Relaxed surfaces of VTa3C4 (Pm-3m)

Miller indices refer to the conventional cell with roughly a = 4.4 Å. A slab's termination, or an adsorbate's site, needn't be the most stable one. Unless it was free, the lattice is the bulk crystal's, which may come from another functional.

A (100) slab (24 C, 18 Ta and 6 V atoms), relaxed in r2SCAN with the first 16 atoms held:
48
Lattice="6.245 0 0 0 6.245 0 0 0 25.9397" pbc="T T F"
V 0 0 11.866
Ta 3.122 0 11.866
C 1.561 1.561 11.866
C 4.684 1.561 11.866
Ta 0 3.122 11.866
V 3.122 3.122 11.866
C 1.561 4.684 11.866
C 4.684 4.684 11.866
C 0 0 14.074
C 3.122 0 14.074
Ta 1.561 1.561 14.074
Ta 4.684 1.561 14.074
C 0 3.122 14.074
C 3.122 3.122 14.074
Ta 1.561 4.684 14.074
Ta 4.684 4.684 14.074
C 1.561 1.561 7.425
C 4.684 1.561 7.425
C 1.561 4.684 7.425
C 4.684 4.684 7.425
V 0 0 7.634
Ta 3.122 0 7.555
Ta 0 3.122 7.555
V 3.122 3.122 7.634
C 3.122 0 9.63
C 0 3.122 9.63
C 0 0 9.667
Ta 1.561 1.561 9.69
Ta 4.684 1.561 9.69
C 3.122 3.122 9.667
Ta 1.561 4.684 9.69
Ta 4.684 4.684 9.69
V 0 0 16.241
Ta 3.122 0 16.242
Ta 0 3.122 16.242
V 3.122 3.122 16.241
C 1.561 1.561 16.303
C 4.684 1.561 16.303
C 1.561 4.684 16.303
C 4.684 4.684 16.303
Ta 1.561 1.561 18.353
Ta 4.684 1.561 18.353
Ta 1.561 4.684 18.353
Ta 4.684 4.684 18.353
C 3.122 0 18.542
C 0 3.122 18.542
C 0 0 18.553
C 3.122 3.122 18.553
